Relaxed point defects in ZrLu2O5 (C2/c)

Each is one defect in a periodic cell, named by the atoms that it adds and removes. Nearby atoms may have rearranged, and its site needn't be the most stable one. Unless it was free, the lattice is the bulk crystal's, which may come from another functional.

O in place of one Lu atom (Lu19O51Zr10, charge -1), loosely relaxed in r2SCAN:
80
Lattice="-5.7057 8.2097 0.2574 8.8231 0 6.6143 8.2939 2.7366 -7.3866" pbc="T T T"
Zr 8.225 2.839 -7.323
O 7.075 4.464 -7.174
Lu 6.232 5.467 -5.463
Lu 3.559 8.222 -5.487
O 1.979 9.951 -5.33
O 5.324 3.565 -4.774
O 5.268 9.196 -4.677
O 7.843 4.514 -4.172
O 2.281 7.272 -3.956
Zr 6.976 2.768 -3.793
Zr 6.953 8.244 -3.825
O 11.776 3.673 -3.662
Zr 1.275 5.462 -3.512
O 6.011 6.442 -3.414
O 0.296 9.103 -3.178
O 8.628 1.919 -2.818
O 8.626 7.452 -2.834
O 2.942 4.596 -2.615
Lu 13.664 2.712 -2.386
Lu 7.951 5.486 -2.25
O 12.029 6.509 -2.343
Lu 10.464 2.747 -2.171
Lu 10.453 8.211 -2.128
O 6.327 3.767 -2.001
O 6.351 9.274 -2
Lu 2.235 2.694 -1.861
Lu 4.761 5.452 -1.927
Lu 2.227 8.204 -1.934
O 0.653 6.512 -1.784
Lu -0.941 8.145 -1.642
O 9.78 4.679 -1.485
O 9.8 10.112 -1.426
O 4.073 1.862 -1.205
O 4.054 7.371 -1.238
O 12.401 3.667 -0.882
O 0.855 3.731 -0.603
O 6.692 6.399 -0.638
Zr 11.448 5.476 -0.47
O 1.008 9.139 -0.37
Zr 5.706 2.721 -0.258
Zr 5.698 8.212 -0.274
O 10.425 1.812 -0.15
O 10.482 7.317 -0.122
O 4.708 4.548 0.103
Zr -0.014 5.376 0.066
O 13.118 6.31 0.445
O -0.989 7.315 0.395
O 7.335 3.589 0.715
O 7.344 9.026 0.731
O 1.801 1.24 0.897
O 1.644 6.27 0.973
Lu 12.345 2.747 1.156
O 10.773 4.453 1.259
Lu 9.167 2.758 1.362
Lu 6.635 5.499 1.373
Lu 9.192 8.219 1.427
O 5.129 1.692 1.548
O 4.986 7.15 1.499
Lu 3.451 5.437 1.634
Lu 0.945 8.19 1.632
O -0.903 4.638 1.76
O 1.651 2.349 1.944
Lu -2.193 8.265 1.933
O 2.824 3.23 1.974
O 8.471 6.305 2.071
O 2.755 9.055 2.329
O 11.082 1.797 2.688
O 5.289 4.542 2.879
O -0.322 7.324 3.203
O 9.095 3.662 3.334
Zr 4.378 8.211 3.296
Zr 4.496 2.679 3.352
O 3.378 6.374 3.669
O 6.092 1.869 4.237
O 6.051 7.358 4.21
O 9.48 1.001 4.846
Lu 7.906 2.785 4.943
Lu 5.305 5.492 4.955
O 7.134 4.686 5.575
O 4.175 6.518 6.538

O in place of one Lu atom (Lu19O51Zr10, charge -3), loosely relaxed in r2SCAN:
80
Lattice="-5.7057 8.2097 0.2574 8.8231 0 6.6143 8.2939 2.7366 -7.3866" pbc="T T T"
Zr 8.276 2.811 -7.349
O 7.016 4.422 -7.201
O 4.286 6.274 -6.072
Lu 6.262 5.455 -5.469
Lu 3.553 8.229 -5.496
O 1.927 9.9 -5.331
O 5.33 3.563 -4.754
O 5.285 9.152 -4.691
O 7.886 4.487 -4.192
O 2.281 7.259 -3.948
Zr 6.996 2.746 -3.811
Zr 6.97 8.247 -3.814
O 11.718 3.667 -3.69
Zr 1.27 5.446 -3.51
O 6.028 6.415 -3.412
O 0.296 9.089 -3.17
O 8.639 1.895 -2.817
O 8.577 7.449 -2.768
O 2.919 4.579 -2.566
Lu 13.688 2.762 -2.419
Lu 7.967 5.475 -2.263
Lu 10.473 2.745 -2.166
O 12.147 6.485 -2.205
Lu 10.475 8.177 -2.154
O 6.341 3.751 -2.014
O 6.341 9.28 -2.001
Lu 4.77 5.431 -1.932
Lu 2.224 8.181 -1.929
Lu 2.19 2.653 -1.832
O 0.646 6.503 -1.783
Lu -0.941 8.159 -1.613
O 9.784 4.663 -1.468
O 9.74 10.035 -1.484
O 4.065 7.362 -1.254
O 4.073 1.891 -1.21
O -1.69 4.695 -1.002
O 12.392 3.641 -0.874
O 0.823 3.692 -0.579
O 6.71 6.404 -0.646
Zr 11.474 5.48 -0.468
O 0.999 9.139 -0.387
Zr 5.709 8.201 -0.28
Zr 5.7 2.726 -0.233
O 10.426 1.802 -0.143
O 10.433 7.254 -0.112
O 4.767 4.583 0.099
Zr -0.005 5.36 0.081
O -0.97 7.302 0.405
O 1.71 0.644 0.699
O 7.358 3.592 0.693
O 7.332 9.017 0.754
O 1.662 6.282 0.937
Lu 12.351 2.745 1.16
O 10.778 4.433 1.287
Lu 9.172 2.758 1.369
Lu 6.624 5.49 1.369
Lu 9.186 8.207 1.419
O 5.14 1.681 1.525
O 5.022 7.166 1.499
Lu 0.916 8.182 1.629
O 3.035 3.21 1.695
Lu 3.432 5.401 1.683
O -0.865 4.616 1.778
Lu -2.267 8.29 1.893
O 8.461 6.294 2.087
O 2.758 9.042 2.266
O 11.08 1.825 2.691
O 2.453 3.811 2.938
O 5.34 4.565 2.908
O -0.28 7.291 3.224
Zr 4.325 2.746 3.307
O 9.062 3.668 3.34
Zr 4.372 8.218 3.278
O 3.416 6.425 3.688
O 6.018 1.922 4.198
O 6.043 7.409 4.249
O 9.384 1.028 4.757
Lu 7.833 2.767 4.935
Lu 5.316 5.496 4.941
O 4.034 6.342 6.472

O in place of one Lu atom (Lu19O51Zr10, charge -5), loosely relaxed in r2SCAN:
80
Lattice="-5.7057 8.2097 0.2574 8.8231 0 6.6143 8.2939 2.7366 -7.3866" pbc="T T T"
Zr 8.324 2.774 -7.309
O 7.039 4.354 -7.155
O 4.242 6.194 -6.038
Lu 6.213 5.343 -5.411
Lu 3.622 8.178 -5.41
O 1.968 9.834 -5.283
O 5.317 3.457 -4.666
O 5.391 9.078 -4.663
O 7.912 4.356 -4.163
Zr 7.325 8.218 -4.07
O 2.278 7.211 -3.904
Zr 7.023 2.626 -3.718
O 11.676 3.72 -3.628
O 6.163 6.365 -3.426
O 0.252 9.02 -3.158
O 8.672 7.361 -2.763
O 2.933 4.6 -2.584
O 2.919 9.975 -2.466
Lu 13.724 2.786 -2.366
Lu 7.964 5.418 -2.264
Lu 10.486 2.646 -2.179
O 12.088 6.472 -2.235
Lu 10.523 8.172 -2.128
O 6.35 3.717 -1.976
O 6.459 9.28 -1.999
Lu 2.199 2.659 -1.873
Lu 4.816 5.423 -1.949
O 0.499 6.438 -1.883
Lu 2.222 7.975 -1.73
Lu -0.954 8.143 -1.574
O 9.777 10.014 -1.47
O 9.767 4.559 -1.435
O 4.253 7.418 -1.442
O 4.043 1.886 -1.203
O -1.598 4.726 -1.003
O 12.415 3.627 -0.833
O 6.734 6.342 -0.646
O 0.928 3.681 -0.518
Zr 11.437 5.431 -0.471
Zr 5.817 8.189 -0.377
O 0.934 9.163 -0.392
Zr 5.659 2.71 -0.183
O 10.455 1.752 -0.133
O 10.438 7.212 -0.104
O 4.698 4.575 0.122
Zr 0.15 5.386 0.137
O 2.041 6.68 0.142
O -0.937 7.286 0.454
O 7.324 3.554 0.738
O 7.398 9.001 0.747
O 1.724 0.627 0.802
Lu 12.354 2.693 1.166
O 10.755 4.378 1.28
Lu 9.152 2.704 1.365
Lu 6.562 5.477 1.389
Lu 9.215 8.162 1.444
O 5.089 1.687 1.549
O 5.047 7.187 1.491
O -1.09 4.46 1.59
Lu 3.214 5.493 1.614
Lu 0.948 8.034 1.594
O 8.466 6.225 2.008
Lu -2.238 8.259 2.001
O 0.947 5.783 2.083
O 2.898 3.557 2.279
O 2.756 8.982 2.283
O 11.088 1.781 2.683
O 5.461 4.561 2.99
Zr 10.063 5.413 3.083
Zr 4.354 2.777 3.289
O -0.391 7.489 3.275
Zr 4.396 8.169 3.264
O 9.103 3.589 3.367
O 3.443 6.372 3.679
O 6.081 1.94 4.275
O 6.042 7.384 4.286
O 9.438 0.992 4.8
Lu 7.866 2.779 5.022
Lu 5.383 5.455 4.978
O 4.081 6.293 6.53

O in place of one Lu atom (Lu19O51Zr10, charge -2, atomic moments summing to 0.9 μB), loosely relaxed in r2SCAN:
80
Lattice="-5.7057 8.2097 0.2574 8.8231 0 6.6143 8.2939 2.7366 -7.3866" pbc="T T T"
Zr 8.303 2.832 -7.309
O 7.01 4.413 -7.199
O 4.297 6.262 -6.107
Lu 6.266 5.451 -5.47
Lu 3.566 8.203 -5.498
O 1.958 9.899 -5.319
O 5.344 3.569 -4.74
O 5.284 9.147 -4.687
O 7.909 4.489 -4.19
O 2.291 7.247 -3.945
Zr 7.014 2.746 -3.81
Zr 6.976 8.242 -3.825
O 11.703 3.69 -3.703
Zr 1.272 5.433 -3.507
O 6.033 6.417 -3.413
O 0.309 9.09 -3.168
O 8.643 1.894 -2.799
O 8.602 7.447 -2.784
O 2.921 4.574 -2.564
Lu 13.699 2.718 -2.381
O 12.112 6.472 -2.263
Lu 10.471 2.744 -2.159
Lu 7.967 5.479 -2.25
Lu 10.474 8.205 -2.12
O 6.348 3.763 -2.011
O 6.352 9.277 -2.002
Lu 4.768 5.431 -1.94
Lu 2.23 8.178 -1.924
Lu 2.2 2.659 -1.816
O 0.645 6.497 -1.785
Lu -0.944 8.153 -1.63
O 9.783 4.661 -1.468
O 9.759 10.049 -1.441
O 4.081 1.887 -1.216
O 4.063 7.347 -1.227
O 12.4 3.633 -0.874
O 0.818 3.686 -0.562
O 6.696 6.384 -0.635
Zr 11.471 5.461 -0.467
O 0.995 9.139 -0.382
Zr 5.716 2.723 -0.265
Zr 5.721 8.205 -0.282
O 10.433 1.795 -0.139
O 10.457 7.252 -0.108
O 4.72 4.56 0.115
Zr -0.019 5.362 0.065
O -0.984 7.303 0.397
O 1.712 0.783 0.741
O 7.346 3.585 0.708
O 7.341 9.012 0.754
O 1.646 6.305 0.921
Lu 12.367 2.741 1.176
O 10.783 4.426 1.283
Lu 9.172 2.75 1.372
Lu 6.643 5.489 1.38
Lu 9.197 8.209 1.425
O 5.108 1.703 1.529
O 5.021 7.175 1.506
Lu 3.47 5.554 1.608
Lu 0.896 8.194 1.632
O 2.871 3.213 1.659
O -0.852 4.612 1.774
Lu -2.285 8.272 1.883
O 8.47 6.293 2.087
O 2.749 9.031 2.277
O 11.077 1.818 2.7
O 2.4 3.802 2.816
O 5.282 4.545 2.871
O -0.296 7.307 3.231
Zr 4.417 2.687 3.332
O 9.06 3.658 3.347
Zr 4.367 8.235 3.311
O 3.394 6.4 3.66
O 6.025 1.9 4.21
O 6.037 7.386 4.234
O 9.394 1.025 4.776
Lu 5.308 5.485 4.935
Lu 7.852 2.765 4.952
O 7.125 4.688 5.595
O 4.065 6.367 6.477

O in place of one Lu atom (Lu19O51Zr10, charge -4, atomic moments summing to 0.9 μB), loosely relaxed in r2SCAN:
80
Lattice="-5.7057 8.2097 0.2574 8.8231 0 6.6143 8.2939 2.7366 -7.3866" pbc="T T T"
Zr 8.317 2.777 -7.316
O 7.057 4.382 -7.158
O 4.264 6.214 -6.07
Lu 3.568 8.178 -5.451
Lu 6.248 5.391 -5.437
O 1.948 9.851 -5.3
O 5.33 3.498 -4.706
O 5.28 9.116 -4.628
O 7.898 4.408 -4.167
O 2.276 7.222 -3.913
Zr 7.038 8.21 -3.863
Zr 7.008 2.666 -3.75
O 11.717 3.674 -3.638
O 6.076 6.368 -3.4
O 0.268 9.036 -3.161
O 8.637 7.384 -2.813
O 2.928 4.583 -2.582
O 2.906 10.002 -2.485
Lu 13.706 2.756 -2.391
Lu 7.97 5.429 -2.258
Lu 10.47 2.662 -2.178
O 12.093 6.462 -2.248
Lu 10.499 8.17 -2.147
O 6.347 3.721 -1.986
O 6.394 9.248 -1.991
Lu 2.201 2.652 -1.858
Lu 4.79 5.404 -1.924
O 0.515 6.439 -1.866
Lu 2.211 8.032 -1.796
Lu -0.948 8.144 -1.579
O 9.778 4.588 -1.464
O 9.769 10.018 -1.473
O 4.192 7.388 -1.366
O 4.058 1.887 -1.205
O 12.404 3.618 -0.853
O -1.631 4.681 -0.939
O 6.734 6.358 -0.643
O 0.902 3.679 -0.53
Zr 11.449 5.435 -0.479
O 0.952 9.145 -0.387
Zr 5.763 8.173 -0.298
Zr 5.681 2.7 -0.199
O 10.442 1.762 -0.134
O 10.437 7.22 -0.112
O 4.74 4.557 0.125
Zr 0.114 5.367 0.122
O 2.051 6.612 0.186
O -0.925 7.279 0.444
O 7.352 3.542 0.721
O 7.378 9.014 0.743
O 1.734 0.613 0.771
Lu 12.357 2.716 1.166
O 10.761 4.389 1.275
Lu 9.17 2.696 1.381
Lu 6.616 5.456 1.385
Lu 9.201 8.177 1.431
O 5.109 1.662 1.546
O 5.075 7.17 1.513
Lu 3.369 5.452 1.644
Lu 0.942 8.076 1.609
O -1 4.559 1.732
O 1.206 5.87 1.908
O 8.478 6.243 2.021
Lu -2.24 8.249 1.973
O 2.929 3.534 2.28
O 2.77 8.972 2.284
O 11.091 1.783 2.687
O 5.477 4.543 2.983
Zr 10.075 5.416 3.083
Zr 4.367 2.751 3.298
O -0.38 7.356 3.259
Zr 4.398 8.172 3.3
O 9.097 3.604 3.366
O 3.471 6.364 3.699
O 6.096 1.887 4.243
O 6.05 7.374 4.296
O 9.428 0.995 4.793
Lu 7.862 2.761 4.996
Lu 5.369 5.448 4.983
O 4.059 6.3 6.508

O in place of one Lu atom (Lu19O51Zr10, charge +2, atomic moments summing to 0.8 μB), loosely relaxed in r2SCAN:
80
Lattice="-5.7057 8.2097 0.2574 8.8231 0 6.6143 8.2939 2.7366 -7.3866" pbc="T T T"
O 7.154 4.485 -7.18
Lu 6.182 5.506 -5.574
Lu 3.551 8.235 -5.478
O 1.982 9.996 -5.318
O 5.374 3.609 -4.794
O 5.293 9.122 -4.656
O 7.849 4.659 -4.146
O 2.284 7.309 -3.938
Zr 6.912 2.713 -3.761
Zr 6.988 8.2 -3.802
O 11.724 3.673 -3.67
Zr 1.32 5.507 -3.518
O 6.12 6.294 -3.441
O 0.282 9.134 -3.194
O 8.61 1.957 -2.837
O 8.62 7.427 -2.788
O 2.977 4.618 -2.615
Lu 13.633 2.664 -2.371
O 12.019 6.488 -2.352
Lu 10.468 8.163 -2.154
Lu 10.453 2.73 -2.147
Lu 7.971 5.492 -2.087
Lu 2.321 2.678 -1.996
O 6.353 3.758 -1.994
O 6.348 9.244 -2.01
Lu 4.779 5.443 -1.894
Lu 2.252 8.217 -1.902
O 0.666 6.511 -1.758
Lu -0.94 8.155 -1.671
O 9.788 10.081 -1.452
O 9.791 4.652 -1.444
O 4.091 7.379 -1.258
O 4.074 1.846 -1.191
O 12.415 3.671 -0.887
Zr 16.995 2.76 -0.763
O 0.934 3.708 -0.629
O 6.682 6.386 -0.581
Zr 11.447 5.472 -0.469
O 1.008 9.134 -0.345
Zr 5.717 2.721 -0.229
Zr 5.71 8.221 -0.242
O 10.425 1.812 -0.128
O 10.489 7.32 -0.128
O 4.673 4.518 0.122
Zr -0.093 5.502 0.088
O 13.122 6.349 0.407
O -1.01 7.304 0.378
O 7.378 9.051 0.692
O 7.332 3.579 0.766
O 1.614 6.279 0.997
Lu 12.387 2.76 1.136
O 1.771 1.332 1.157
O 10.802 4.458 1.283
Lu 9.196 2.772 1.395
Lu 6.639 5.494 1.438
Lu 9.194 8.204 1.4
O 1.545 2.641 1.532
O 4.982 7.166 1.516
O 5.075 1.686 1.56
Lu 3.478 5.529 1.627
O -0.853 4.624 1.748
Lu 0.979 8.228 1.67
Lu -2.16 8.19 1.996
O 2.626 3.264 2.063
O 8.492 6.299 2.083
O 8.468 0.88 2.158
O 11.131 1.769 2.652
O 5.252 4.521 2.888
O -0.355 7.306 3.183
Zr 4.4 8.197 3.333
Zr 4.527 2.644 3.379
O 9.19 3.667 3.431
O 3.393 6.379 3.683
O 6.087 1.829 4.243
O 6.074 7.318 4.203
O 9.559 1.011 4.897
Lu 7.917 2.728 4.909
Lu 5.327 5.464 4.974
O 7.178 4.64 5.573
O 4.215 6.538 6.559

O in place of one Zr atom (Lu20O51Zr9, charge -2), loosely relaxed in r2SCAN:
80
Lattice="-5.7057 8.2097 0.2574 8.8231 0 6.6143 8.2939 2.7366 -7.3866" pbc="T T T"
O 7.242 4.805 -6.952
Lu 6.019 5.539 -5.449
Lu 3.447 8.364 -5.443
O 1.832 9.788 -5.204
O 5.309 3.62 -4.743
O 5.294 9.099 -4.728
O 7.984 4.538 -4.193
Zr 6.999 2.71 -3.922
O 2.291 7.271 -3.948
Zr 6.956 8.228 -3.791
O 11.793 3.627 -3.657
Zr 1.264 5.479 -3.505
O 5.993 6.423 -3.399
O 0.27 9.115 -3.159
O 8.637 1.934 -2.825
O 8.554 7.343 -2.824
O 2.937 4.649 -2.596
Lu 13.714 2.712 -2.373
O 12.134 6.453 -2.279
Lu 10.475 7.936 -2.328
Lu 10.486 2.726 -2.155
Lu 7.916 5.404 -2.171
O 6.336 3.781 -2.025
O 6.367 9.265 -2
Lu 2.256 2.708 -1.887
Lu 4.754 5.46 -1.889
Lu 2.215 8.22 -1.934
O 0.658 6.523 -1.768
Lu -0.953 8.18 -1.629
O 9.816 4.678 -1.532
O 9.857 9.835 -1.391
O 4.133 1.928 -1.286
O 4.045 7.392 -1.226
O -1.625 4.718 -1.032
O 12.126 9.055 -0.983
O 12.436 3.667 -0.871
O 6.675 6.402 -0.623
O 1.028 3.733 -0.384
Zr 11.431 5.475 -0.44
O 1.001 9.133 -0.364
Zr 5.739 2.736 -0.295
O 10.353 7.207 -0.188
Zr 5.667 8.198 -0.202
O 10.425 1.833 -0.137
O 4.713 4.529 0.138
Zr -0.019 5.451 0.054
O 13.042 6.449 0.429
O -0.951 7.304 0.406
O 7.395 3.595 0.672
O 7.354 9.058 0.682
O 1.975 0.978 0.78
O 1.658 6.321 0.961
Lu 12.359 2.741 1.15
O 10.783 4.447 1.278
Lu 9.191 2.75 1.439
Lu 6.639 5.479 1.387
Lu 9.158 8.201 1.38
O 5.091 1.726 1.533
Lu 0.893 2.517 1.486
O 5.061 7.166 1.528
Lu 3.447 5.459 1.664
Lu 0.935 8.209 1.653
O -0.717 4.556 1.81
Lu -2.214 8.232 1.918
O 8.444 6.301 2.111
O 2.772 9.023 2.267
O 2.688 3.598 2.473
O 11.132 1.805 2.644
O 5.403 4.526 2.931
Zr 4.396 2.697 3.29
O -0.232 7.262 3.267
O 9.104 3.713 3.411
Zr 4.338 8.26 3.412
O 3.411 6.367 3.67
O 6.077 1.857 4.277
O 6.018 7.383 4.311
O 9.491 1.252 4.623
Lu 5.351 5.446 4.89
Lu 7.899 2.674 5.054
O 2.99 7.526 6.2

O in place of one Zr atom (Lu20O51Zr9, charge -4), loosely relaxed in r2SCAN:
80
Lattice="-5.7057 8.2097 0.2574 8.8231 0 6.6143 8.2939 2.7366 -7.3866" pbc="T T T"
O 7.268 4.834 -6.913
O 4.213 6.297 -6.099
Lu 3.54 8.364 -5.559
Lu 6.06 5.541 -5.404
O 1.945 9.815 -5.168
O 5.355 3.598 -4.729
O 5.389 9.026 -4.73
O 8.047 4.543 -4.165
Zr 7.069 2.718 -3.899
O 2.318 7.273 -3.947
Zr 7.093 8.226 -3.769
O 11.755 3.632 -3.685
Zr 1.307 5.496 -3.583
O 6.108 6.42 -3.361
O 0.311 9.13 -3.156
O 8.656 1.924 -2.778
O 8.734 7.423 -2.8
O 2.982 4.652 -2.636
Lu 13.646 2.786 -2.435
O 12.048 6.441 -2.335
Lu 7.997 5.502 -2.181
Lu 10.489 2.73 -2.139
O 6.396 3.795 -2.005
Lu 2.239 8.191 -1.956
Lu 10.539 8.452 -1.965
O 6.34 9.248 -2.006
Lu 2.263 2.722 -1.941
Lu 4.798 5.449 -1.904
O 0.671 6.509 -1.794
Lu -0.928 8.176 -1.652
O 10.006 10.532 -1.645
O 9.776 4.625 -1.449
O 4.134 1.926 -1.3
O 4.055 7.358 -1.237
O -1.572 4.639 -1.041
O 12.386 3.669 -0.885
O 9.022 9.677 -0.807
O 6.713 6.412 -0.62
Zr 11.444 5.527 -0.53
O 1.071 3.695 -0.397
O 1.019 9.137 -0.383
Zr 5.75 2.742 -0.288
Zr 5.674 8.208 -0.219
O 10.41 1.819 -0.137
O 10.41 7.237 -0.1
Zr 0.008 5.414 0.012
O 4.722 4.538 0.103
O -0.928 7.278 0.366
O 7.373 3.588 0.733
O 1.936 0.871 0.844
O 1.68 6.327 0.918
O 7.224 8.968 0.885
Lu 12.379 2.771 1.129
O 10.772 4.44 1.261
Lu 9.203 2.759 1.45
Lu 6.647 5.515 1.393
Lu 9.186 8.296 1.357
O 5.1 1.696 1.507
Lu 0.923 2.486 1.473
O 5.024 7.145 1.497
Lu 0.965 8.208 1.622
Lu 3.447 5.448 1.674
O -0.655 4.561 1.813
Lu -2.189 8.177 1.913
O 8.484 6.329 2.067
O 2.725 3.525 2.286
O 2.783 9.032 2.292
O 11.129 1.833 2.625
O 5.345 4.532 2.853
O -0.22 7.288 3.224
Zr 4.356 2.732 3.263
O 9.145 3.699 3.437
Zr 4.388 8.229 3.394
O 3.409 6.401 3.665
O 6.104 7.332 4.201
O 6.044 1.976 4.257
O 9.567 1.157 4.666
Lu 5.396 5.405 4.901
Lu 7.932 2.56 5.067
O 4.187 6.117 6.419

O in place of one Zr atom (Lu20O51Zr9, charge -6), loosely relaxed in r2SCAN:
80
Lattice="-5.7057 8.2097 0.2574 8.8231 0 6.6143 8.2939 2.7366 -7.3866" pbc="T T T"
O 7.269 4.754 -6.913
Lu 3.488 8.306 -5.567
Lu 6.065 5.533 -5.392
O 1.751 9.591 -5.417
O 9.417 3.006 -5.091
O 5.473 3.532 -4.792
O 5.38 8.941 -4.847
Zr 7.442 2.741 -4.259
O 7.892 4.785 -4.178
O 2.308 7.15 -3.949
Zr 7.029 8.254 -3.811
O 11.742 3.681 -3.723
Zr 1.294 5.371 -3.51
O 5.983 6.491 -3.361
O 0.366 9.004 -3.203
O 8.564 1.875 -2.767
O 8.672 7.493 -2.791
O 2.936 4.547 -2.563
Lu 13.588 2.794 -2.453
Lu 10.425 2.728 -2.261
O 12.103 6.377 -2.327
Lu 7.956 5.558 -2.179
O 6.421 3.928 -1.97
Lu 2.154 8.153 -1.99
Lu 10.495 8.472 -1.963
O 6.275 9.269 -2.04
Lu 4.749 5.434 -1.916
O 0.625 6.464 -1.778
Lu 2.259 2.54 -1.721
Lu -0.947 8.188 -1.68
O 4.326 2.028 -1.613
O 9.74 4.601 -1.512
O 9.542 10.165 -1.485
O 4.002 7.347 -1.228
O 12.351 3.629 -0.856
Zr 11.408 5.491 -0.562
O 6.691 6.461 -0.601
Zr 5.779 2.758 -0.416
O 0.958 3.721 -0.423
O 0.981 9.103 -0.396
O 10.331 1.815 -0.207
O 10.297 7.167 -0.152
Zr 5.616 8.236 -0.238
Zr -0.07 5.419 0.046
O 4.684 4.526 0.107
O 2.402 1.41 0.177
O -1.035 7.295 0.355
O 12.985 6.243 0.518
O 7.371 3.568 0.709
O 7.253 9.027 0.772
O 1.597 6.329 0.957
Lu 12.42 2.785 1.198
O 10.754 4.399 1.279
O 5.045 1.735 1.447
Lu 0.946 2.34 1.422
Lu 9.184 2.728 1.425
Lu 6.593 5.467 1.354
Lu 9.072 8.128 1.445
O 4.991 7.149 1.478
Lu 0.833 8.242 1.618
Lu 3.382 5.437 1.667
O -0.691 4.545 1.808
Lu -2.49 8.25 1.843
O 8.417 6.183 2.131
O 2.731 8.993 2.234
O 2.668 3.521 2.305
O 11.095 1.78 2.614
O 5.313 4.552 2.842
Zr 4.358 2.723 3.2
O -0.37 7.336 3.165
O 9.065 3.629 3.422
Zr 4.333 8.225 3.357
O 3.375 6.376 3.66
O 6.051 1.936 4.194
O 6.057 7.354 4.203
O 9.444 1.101 4.629
Lu 5.347 5.412 4.887
Lu 7.89 2.57 5.062
O 7.168 4.617 5.598
O 4.17 6.121 6.43

O in place of one Zr atom (Lu20O51Zr9, charge -1, atomic moments summing to 0.9 μB), loosely relaxed in r2SCAN:
80
Lattice="-5.7057 8.2097 0.2574 8.8231 0 6.6143 8.2939 2.7366 -7.3866" pbc="T T T"
O 7.237 4.75 -6.954
Lu 6.013 5.528 -5.454
Lu 3.434 8.34 -5.421
O 1.821 9.778 -5.222
O 5.29 9.119 -4.767
O 5.306 3.617 -4.734
O 7.987 4.519 -4.193
Zr 6.994 2.697 -3.92
O 2.311 7.227 -3.93
Zr 6.941 8.236 -3.812
O 11.79 3.63 -3.656
Zr 1.273 5.428 -3.467
O 5.986 6.425 -3.406
O 0.281 9.09 -3.158
O 8.639 1.92 -2.83
O 8.534 7.389 -2.797
O 2.918 4.572 -2.546
Lu 13.663 2.745 -2.391
Lu 10.476 7.922 -2.354
O 12.131 6.482 -2.269
Lu 7.908 5.424 -2.187
Lu 10.459 2.751 -2.143
O 6.344 3.778 -2.032
O 6.335 9.28 -2.019
Lu 4.739 5.431 -1.901
Lu 2.228 8.206 -1.922
Lu 2.24 2.627 -1.808
O 0.66 6.507 -1.756
Lu -0.947 8.171 -1.628
O 9.813 4.718 -1.527
O 10.015 9.985 -1.519
O 4.163 1.923 -1.305
O 4.053 7.368 -1.222
O -1.631 4.712 -1.025
O 12.423 3.684 -0.858
O 6.681 6.393 -0.625
O 0.996 3.719 -0.382
Zr 11.425 5.483 -0.423
O 1.001 9.12 -0.361
Zr 5.754 2.731 -0.306
Zr 5.688 8.197 -0.253
O 10.4 7.286 -0.194
O 10.438 1.828 -0.127
O 4.716 4.519 0.141
Zr -0.019 5.453 0.059
O 13.049 6.464 0.415
O -0.96 7.304 0.417
O 2.007 1.068 0.664
O 7.398 3.583 0.676
O 7.377 9.06 0.657
O 1.651 6.32 0.964
Lu 12.36 2.728 1.163
O 10.784 4.443 1.291
Lu 9.184 2.74 1.44
Lu 6.647 5.466 1.378
Lu 9.145 8.168 1.414
O 5.078 1.734 1.537
Lu 0.873 2.546 1.498
O 5.071 7.162 1.516
Lu 3.44 5.453 1.649
Lu 0.931 8.209 1.66
O -0.707 4.53 1.815
Lu -2.239 8.267 1.887
O 8.461 6.256 2.123
O 2.785 9.006 2.254
O 2.662 3.614 2.502
O 11.124 1.789 2.677
O 5.399 4.539 2.933
Zr 4.393 2.714 3.284
O -0.236 7.268 3.273
Zr 4.387 8.213 3.309
O 9.115 3.648 3.441
O 3.422 6.369 3.674
O 6.053 1.881 4.284
O 6.018 7.38 4.319
O 9.427 1.137 4.632
Lu 5.361 5.44 4.891
Lu 7.875 2.678 5.065
O 3.826 6.49 6.39
O 2.992 7.641 6.351

O in place of one Zr atom (Lu20O51Zr9, charge -3, atomic moments summing to 0.9 μB), loosely relaxed in r2SCAN:
80
Lattice="-5.7057 8.2097 0.2574 8.8231 0 6.6143 8.2939 2.7366 -7.3866" pbc="T T T"
O 7.254 4.756 -6.934
Lu 3.518 8.351 -5.552
Lu 6.06 5.542 -5.423
O 1.885 9.806 -5.214
O 5.349 3.618 -4.715
O 5.369 9.054 -4.741
O 8.059 4.527 -4.172
Zr 7.055 2.714 -3.9
O 2.303 7.245 -3.939
Zr 7.067 8.243 -3.781
O 11.727 3.649 -3.684
Zr 1.315 5.442 -3.524
O 6.107 6.427 -3.374
O 0.323 9.117 -3.137
O 8.656 1.896 -2.815
O 8.711 7.472 -2.761
O 2.97 4.609 -2.578
Lu 13.563 2.869 -2.487
O 11.998 6.459 -2.326
Lu 7.995 5.508 -2.191
Lu 10.458 2.718 -2.126
O 6.416 3.799 -2.013
Lu 10.607 8.313 -2.015
O 6.363 9.272 -2.004
Lu 2.269 2.656 -1.856
Lu 4.801 5.44 -1.909
Lu 2.248 8.177 -1.938
O 0.675 6.501 -1.772
Lu -0.928 8.17 -1.64
O 9.761 4.616 -1.434
O 4.188 1.934 -1.327
O 4.084 7.362 -1.24
O -1.577 4.639 -1.011
O 12.38 3.664 -0.868
O 9.191 9.83 -0.902
O 6.727 6.406 -0.616
Zr 11.422 5.497 -0.487
O 1.031 3.703 -0.399
O 1.035 9.136 -0.374
Zr 5.767 2.742 -0.293
Zr 5.706 8.201 -0.214
O 10.431 1.807 -0.12
O 10.393 7.232 -0.094
Zr 0.007 5.428 0.029
O 4.736 4.54 0.107
O -0.934 7.287 0.381
O 13.03 6.302 0.509
O 2.044 1.016 0.682
O 7.382 3.574 0.743
O 7.311 8.997 0.824
O 1.673 6.343 0.924
Lu 12.381 2.756 1.164
O 10.779 4.428 1.288
Lu 6.65 5.491 1.395
O 5.088 1.715 1.513
Lu 0.906 2.501 1.458
Lu 9.202 2.74 1.454
O 5.056 7.159 1.501
Lu 9.184 8.2 1.453
Lu 3.451 5.479 1.646
Lu 0.958 8.223 1.625
O -0.648 4.532 1.823
Lu -2.205 8.21 1.886
O 8.474 6.274 2.128
O 2.688 3.57 2.289
O 2.783 9.02 2.301
O 11.14 1.814 2.66
O 5.333 4.543 2.862
Zr 4.317 2.773 3.234
O -0.245 7.317 3.22
O 9.133 3.665 3.446
Zr 4.394 8.222 3.397
O 3.419 6.385 3.662
O 6.1 7.329 4.226
O 6 2.02 4.271
O 9.525 1.127 4.672
Lu 5.409 5.406 4.917
Lu 7.916 2.588 5.051
O 1.724 7.778 5.567
O 4.172 6.138 6.426
